Relaxed crystal structures

NiScRhO5 (I4/mmm), relaxed in r2SCAN+U:
{"group": "I4/mmm", "cell": {"a": 5.234, "c": 14.963}, "sites": [["Ni", "4e", 0, 0, 0.1209], ["Sc", "4d", 0, 0.5, 0.25], ["Rh", "4e", 0, 0, 0.3786], ["O", "2a", 0, 0, 0], ["O", "2b", 0, 0, 0.5], ["O", "16m", 0.2514, 0.2514, 0.1652]]}

NiScRhO5 (Pbam), relaxed in r2SCAN+U:
{"group": "Pbam", "cell": {"a": 6.903, "b": 8.278, "c": 5.821}, "sites": [["Sc", "4g", 0.1198, 0.1634, 0], ["Rh", "4f", 0, 0.5, 0.2501], ["Ni", "4h", 0.414, 0.3486, 0.5], ["O", "4e", 0, 0, 0.2555], ["O", "4g", 0.1738, 0.4289, 0], ["O", "4h", 0.1487, 0.4113, 0.5], ["O", "8i", 0.3738, 0.2068, 0.2298]]}

NiScRhO5 (Cc), relaxed in r2SCAN+U:
{"group": "Cc", "cell": {"a": 10.291, "b": 5.148, "c": 7.138, "beta": 112.2}, "sites": [["Rh", "4a", 0, -0.0011, 0], ["Sc", "4a", 0.1326, 0.5093, 0.2248], ["Ni", "4a", 0.8738, 0.4888, 0.7725], ["O", "4a", 0.0777, 0.3318, 0.9455], ["O", "4a", 0.9158, 0.666, 0.0394], ["O", "4a", 0.3233, 0.3511, 0.3524], ["O", "4a", 0.684, 0.6417, 0.6373], ["O", "4a", 0.9996, 0.1841, 0.2475]]}

NiScRhO5 (P21/c), relaxed in r2SCAN+U:
{"group": "P2_1/c", "cell": {"a": 9.323, "b": 5.171, "c": 7.336, "beta": 109.05}, "sites": [["Sc", "4e", 0.0218, 0.7486, 0.113], ["Ni", "4e", 0.2764, 0.7511, 0.4895], ["Rh", "4e", 0.3602, 0.2485, 0.7116], ["O", "4e", 0.0665, 0.6026, 0.8741], ["O", "4e", 0.1654, 0.0592, 0.0611], ["O", "4e", 0.2555, 0.5783, 0.2337], ["O", "4e", 0.3591, 0.1026, 0.4596], ["O", "4e", 0.4529, 0.5709, 0.6551]]}

NiScRhO5 (P-1), relaxed in r2SCAN+U:
{"group": "P-1", "cell": {"a": 7.895, "b": 4.955, "c": 5.669, "alpha": 90.49, "beta": 58.81, "gamma": 70.82}, "sites": [["Rh", "2i", 0.1958, 0.3967, 0.0124], ["Ni", "2i", 0.4097, 0.7934, 0.9755], ["Sc", "2i", 0.8082, 0.0882, 0.4441], ["O", "2i", 0.9034, 0.3967, 0.2117], ["O", "2i", 0.1141, 0.769, 0.2609], ["O", "2i", 0.3035, 0.156, 0.2241], ["O", "2i", 0.5084, 0.5982, 0.204], ["O", "2i", 0.6979, 0.9868, 0.2223]]}

NiScRhO5 (Cc), relaxed in r2SCAN+U:
{"group": "Cc", "cell": {"a": 15.124, "b": 4.947, "c": 5.386, "beta": 124.54}, "sites": [["Rh", "4a", 0.25, 0.2524, 0], ["Sc", "4a", 0.4409, 0.254, 0.9261], ["Ni", "4a", 0.0693, 0.245, 0.0626], ["O", "4a", 0.2962, 0.5672, 0.2618], ["O", "4a", 0.2119, 0.0749, 0.2554], ["O", "4a", 0.407, 0.1172, 0.24], ["O", "4a", 0.1027, 0.589, 0.2831], ["O", "4a", 0.5172, 0.5507, 0.2695]]}

NiScRhO5 (Cc), relaxed in r2SCAN+U:
{"group": "Cc", "cell": {"a": 9.868, "b": 5.22, "c": 7.252, "beta": 109.94}, "sites": [["Sc", "4a", 0, -0.0094, 0], ["Rh", "4a", 0.1171, 0.497, 0.2084], ["Ni", "4a", 0.8669, 0.5019, 0.7918], ["O", "4a", 0.0879, 0.3449, 0.9459], ["O", "4a", 0.919, 0.6508, 0.069], ["O", "4a", 0.2927, 0.3428, 0.3365], ["O", "4a", 0.6898, 0.6767, 0.6528], ["O", "4a", -0.0039, 0.2023, 0.2444]]}

NiScRhO5 (P3c1), relaxed in r2SCAN+U:
{"group": "P3c1", "cell": {"a": 5.125, "c": 22.167}, "sites": [["Rh", "2a", 0, 0, 0], ["Sc", "2b", "1/3", "2/3", 0.0823], ["Sc", "2c", "2/3", "1/3", 0.1052], ["Ni", "2b", "1/3", "2/3", 0.211], ["Rh", "2a", 0, 0, 0.1974], ["Ni", "2a", 0, 0, 0.3222], ["Sc", "2c", "2/3", "1/3", 0.2932], ["Ni", "2c", "2/3", "1/3", 0.4162], ["Rh", "2b", "1/3", "2/3", 0.4069], ["O", "6d", 0.3238, 0.026, 0.0505], ["O", "6d", 0.6512, 0.9713, 0.1532], ["O", "6d", 0.2928, 0.9912, 0.2537], ["O", "6d", 0.647, 0.0142, 0.3602], ["O", "6d", 0.3209, 0.9835, 0.4543]]}

NiScSbO5 (P3c1), relaxed in r2SCAN+U:
{"group": "P3c1", "cell": {"a": 5.185, "c": 22.7}, "sites": [["Sb", "2a", 0, 0, 0], ["Sc", "2b", "1/3", "2/3", 0.084], ["Sc", "2c", "2/3", "1/3", 0.1013], ["Ni", "2b", "1/3", "2/3", 0.2121], ["Sb", "2a", 0, 0, 0.1933], ["Ni", "2a", 0, 0, 0.319], ["Sc", "2c", "2/3", "1/3", 0.292], ["Ni", "2c", "2/3", "1/3", 0.4147], ["Sb", "2b", "1/3", "2/3", 0.4014], ["O", "6d", 0.3222, 0.0196, 0.0507], ["O", "6d", 0.6508, 0.9747, 0.1516], ["O", "6d", 0.2947, 0.9994, 0.2509], ["O", "6d", 0.6409, 0.0093, 0.3561], ["O", "6d", 0.3119, 0.9748, 0.4523]]}

NiScSbO5 (Cc), relaxed in r2SCAN+U:
{"group": "Cc", "cell": {"a": 10.447, "b": 5.242, "c": 7.286, "beta": 112.18}, "sites": [["Sb", "4a", 0, -0.0038, 0], ["Sc", "4a", 0.136, 0.5121, 0.2378], ["Ni", "4a", 0.8712, 0.4888, 0.7776], ["O", "4a", 0.079, 0.3261, 0.9559], ["O", "4a", 0.9215, 0.6735, 0.0482], ["O", "4a", 0.3208, 0.3526, 0.3525], ["O", "4a", 0.6833, 0.6487, 0.6466], ["O", "4a", 1.0015, 0.1816, 0.2501]]}

NiScRhO5 (P21/c), relaxed in r2SCAN+U:
{"group": "P2_1/n", "cell": {"a": 14.703, "b": 4.935, "c": 5.753, "beta": 123.33}, "sites": [["Ni", "4e", 0.9539, 0.753, 0.0176], ["Rh", "4e", 0.8407, 0.2645, 0.9719], ["Sc", "4e", 0.6473, 0.2601, 0.0594], ["O", "4e", 0.1954, 0.0591, 0.2647], ["O", "4e", 0.0975, 0.5465, 0.2217], ["O", "4e", 0.9923, 0.0958, 0.1967], ["O", "4e", 0.8991, 0.5883, 0.2093], ["O", "4e", 0.7979, 0.1061, 0.213]]}

NiScRhO5 (P21/c), relaxed in r2SCAN+U:
{"group": "P2_1/n", "cell": {"a": 10.369, "b": 5.154, "c": 7.129, "beta": 112.66}, "sites": [["Rh", "2a", 0, 0, 0], ["Rh", "2d", 0, 0, 0.5], ["Sc", "4e", 0.1285, 0.5034, 0.2343], ["Ni", "4e", 0.8689, 0.5168, 0.2774], ["O", "4e", 0.0813, 0.3306, 0.9498], ["O", "4e", 0.9209, 0.3332, 0.5413], ["O", "4e", 0.3196, 0.353, 0.3504], ["O", "4e", 0.681, 0.3567, 0.1386], ["O", "4e", 0.9973, 0.1803, 0.2461]]}

NiScRhO5 (P21/c), relaxed in HSE06:
{"group": "P2_1/n", "cell": {"a": 14.655, "b": 4.906, "c": 5.711, "beta": 122.66}, "sites": [["Ni", "4e", 0.9541, 0.7553, 0.0169], ["Rh", "4e", 0.8412, 0.2692, 0.9729], ["Sc", "4e", 0.6475, 0.267, 0.0575], ["O", "4e", 0.1955, 0.0513, 0.2648], ["O", "4e", 0.0971, 0.5407, 0.2202], ["O", "4e", 0.9925, 0.0965, 0.1944], ["O", "4e", 0.8986, 0.595, 0.2057], ["O", "4e", 0.7982, 0.1144, 0.2114]]}

NiScRhO5 (Cc), relaxed in HSE06:
{"group": "Cc", "cell": {"a": 10.302, "b": 5.146, "c": 7.14, "beta": 112.41}, "sites": [["Rh", "4a", 0, -0.0027, 0], ["Sc", "4a", 0.1303, 0.5084, 0.2269], ["Ni", "4a", 0.8733, 0.4864, 0.7743], ["O", "4a", 0.0791, 0.3295, 0.9494], ["O", "4a", 0.9183, 0.67, 0.041], ["O", "4a", 0.3251, 0.3576, 0.3553], ["O", "4a", 0.68, 0.6372, 0.6381], ["O", "4a", 0.9998, 0.1832, 0.248]]}

NiScRhO5 (P21/c), relaxed in r2SCAN+U:
{"group": "P2_1/c", "cell": {"a": 5.323, "b": 4.848, "c": 24.869, "beta": 94.22}, "sites": [["Ni", "2a", 0, 0, 0], ["Ni", "2d", 0.5, 0, 0.5], ["Ni", "4e", 0.0636, 0.0043, 0.1532], ["Sc", "4e", 0.1056, 0.0295, 0.5725], ["Sc", "4e", 0.3884, 0.5387, 0.4272], ["Rh", "4e", 0.2436, 0.5034, 0.2506], ["Rh", "4e", 0.4425, 0.0064, 0.3455], ["O", "4e", 0.0235, 0.1338, 0.925], ["O", "4e", 0.0612, 0.1739, 0.2256], ["O", "4e", 0.1563, 0.6875, 0.8749], ["O", "4e", 0.1836, 0.6826, 0.9818], ["O", "4e", 0.2374, 0.6603, 0.1762], ["O", "4e", 0.2603, 0.1629, 0.8244], ["O", "4e", 0.3214, 0.1888, 0.0189], ["O", "4e", 0.3502, 0.1996, 0.1247], ["O", "4e", 0.439, 0.6642, 0.7744], ["O", "4e", 0.4725, 0.6492, 0.0792]]}

ScGaTiO5 (P21/c), relaxed in r2SCAN+U:
{"group": "P2_1/c", "cell": {"a": 5.344, "b": 4.945, "c": 24.559, "beta": 93.59}, "sites": [["Ga", "2a", 0, 0, 0], ["Ga", "2d", 0.5, 0, 0.5], ["Ga", "4e", 0.0631, -0.004, 0.1546], ["Sc", "4e", 0.0949, 0.0288, 0.5758], ["Sc", "4e", 0.4063, 0.5289, 0.4235], ["Ti", "4e", 0.24, 0.4885, 0.2475], ["Ti", "4e", 0.435, 0.0052, 0.3437], ["O", "4e", 0.0349, 0.1392, 0.9218], ["O", "4e", 0.0506, 0.1768, 0.2254], ["O", "4e", 0.1739, 0.6897, 0.8729], ["O", "4e", 0.1839, 0.6849, 0.98], ["O", "4e", 0.2285, 0.6633, 0.177], ["O", "4e", 0.2722, 0.1633, 0.8249], ["O", "4e", 0.3174, 0.1858, 0.0195], ["O", "4e", 0.3295, 0.1998, 0.1263], ["O", "4e", 0.4513, 0.6646, 0.7752], ["O", "4e", 0.4629, 0.6406, 0.0787]]}

ScGaTiO5 (P21/c), relaxed in r2SCAN+U:
{"group": "P2_1/n", "cell": {"a": 14.827, "b": 4.964, "c": 5.759, "beta": 123.88}, "sites": [["Ga", "4e", 0.9655, 0.7435, 0.0626], ["Ti", "4e", 0.8346, 0.2603, 0.9826], ["Sc", "4e", 0.6431, 0.2528, 0.0427], ["O", "4e", 0.1955, 0.072, 0.2574], ["O", "4e", 0.0994, 0.552, 0.223], ["O", "4e", 0.9932, 0.0954, 0.2054], ["O", "4e", 0.8992, 0.5718, 0.2215], ["O", "4e", 0.7995, 0.1015, 0.211]]}

NiScRhO5 (P21/c), relaxed in HSE06:
{"group": "P2_1/c", "cell": {"a": 5.26, "b": 4.772, "c": 25.198, "beta": 93.91}, "sites": [["Ni", "2a", 0, 0, 0], ["Ni", "2d", 0.5, 0, 0.5], ["Ni", "4e", 0.063, 0.0226, 0.1547], ["Sc", "4e", 0.1073, 0.0258, 0.5731], ["Sc", "4e", 0.3898, 0.5508, 0.4246], ["Rh", "4e", 0.2429, 0.533, 0.2508], ["Rh", "4e", 0.4423, 0.0271, 0.3446], ["O", "4e", 0.0265, 0.1261, 0.929], ["O", "4e", 0.0618, 0.2051, 0.2253], ["O", "4e", 0.147, 0.6866, 0.8736], ["O", "4e", 0.1868, 0.6835, 0.9809], ["O", "4e", 0.2391, 0.6976, 0.1771], ["O", "4e", 0.2428, 0.145, 0.8228], ["O", "4e", 0.3242, 0.201, 0.0228], ["O", "4e", 0.3448, 0.2097, 0.1281], ["O", "4e", 0.4339, 0.6276, 0.7738], ["O", "4e", 0.4761, 0.6553, 0.0795]]}
